Relaxed structures: Hg0.6875Zn0.3125Te/Cd0.75Mg0.25Te on CdTe(001)

Each layer is strained to the substrate's lattice, and an alloy is one quasirandom cell.

A superlattice of the two layers (Cd19Hg18Mg5Te48Zn6), relaxed in r2SCAN:
96
Lattice="9.232 0 0 0 9.232 0 0 0 38.0755" pbc="T T T"
Hg 0.003 4.618 0.697
Hg 4.615 4.615 0.669
Zn 4.624 9.225 0.73
Hg 0.008 -0.001 0.751
Te 6.808 0.014 2.244
Te 2.438 0.005 2.257
Te 2.315 4.609 2.301
Te 6.919 4.599 2.287
Hg 2.363 2.297 3.92
Hg 6.87 2.297 3.924
Hg 2.366 6.933 3.898
Hg 6.875 6.932 3.863
Te 9.219 6.931 5.432
Te 0 2.3 5.484
Te 4.617 2.423 5.631
Te 4.641 6.816 5.578
Zn 4.643 4.644 7.107
Hg 9.193 4.636 7.088
Hg 4.648 9.218 7.086
Hg 9.19 9.212 7.078
Te 2.417 4.726 8.569
Te 2.301 9.121 8.643
Te 6.924 0.003 8.747
Te 6.806 4.618 8.671
Hg 2.36 2.329 10.088
Zn 6.887 2.326 10.093
Zn 2.347 6.907 10.08
Zn 6.888 6.911 10.085
Te 0.001 6.9 11.397
Te 9.126 2.331 11.5
Te 4.618 7.025 11.53
Te 4.733 2.212 11.638
Hg 4.635 4.657 13.096
Hg 9.208 4.653 13.094
Zn 4.642 9.202 13.082
Hg 9.216 9.197 13.056
Te 2.414 9.227 14.55
Te 6.823 9.204 14.606
Te 2.303 4.618 14.678
Te 6.925 4.632 14.736
Hg 2.331 2.264 16.242
Hg 6.896 2.261 16.267
Hg 2.332 6.964 16.25
Hg 6.897 6.962 16.316
Te 0.006 2.282 17.863
Te 4.605 2.322 17.928
Te 0.016 6.947 17.884
Te 4.595 6.908 17.95
Cd 0.006 0.004 19.524
Cd 4.608 0.005 19.527
Cd 0.006 4.61 19.476
Mg 4.608 4.611 19.511
Te 6.923 0.001 21.134
Te 2.328 4.615 21.097
Te 6.901 4.615 21.079
Te 2.306 0.001 21.153
Cd 2.321 2.323 22.747
Cd 6.909 2.323 22.733
Cd 2.318 6.908 22.75
Cd 6.909 6.909 22.733
Te 9.227 2.311 24.341
Te 9.223 6.921 24.348
Te 4.619 2.311 24.393
Te 4.62 6.922 24.395
Mg 4.625 0 25.942
Mg 4.625 4.616 25.941
Cd 9.222 0.003 25.967
Cd 9.221 4.614 25.966
Te 2.342 0.002 27.535
Te 2.341 4.616 27.523
Te 6.888 0.03 27.565
Te 6.887 4.582 27.554
Cd 6.914 6.917 29.144
Cd 2.32 2.315 29.16
Mg 6.919 2.312 29.156
Cd 2.316 6.92 29.153
Te 9.207 2.327 30.737
Te 4.65 2.35 30.763
Te 4.616 6.885 30.79
Te 9.229 6.905 30.761
Cd 4.62 0.008 32.338
Cd 9.23 0.007 32.342
Mg 4.616 4.609 32.381
Cd 9.228 4.608 32.414
Te 2.31 0.005 33.95
Te 6.924 0.002 33.962
Te 2.352 4.613 33.992
Te 6.878 4.613 34.001
Cd 2.343 2.289 35.602
Cd 6.892 2.289 35.611
Cd 2.342 6.944 35.59
Cd 6.893 6.942 35.601
Te 0.006 2.296 37.17
Te 0.006 6.936 37.17
Te 4.614 2.176 37.274
Te 4.614 7.049 37.271
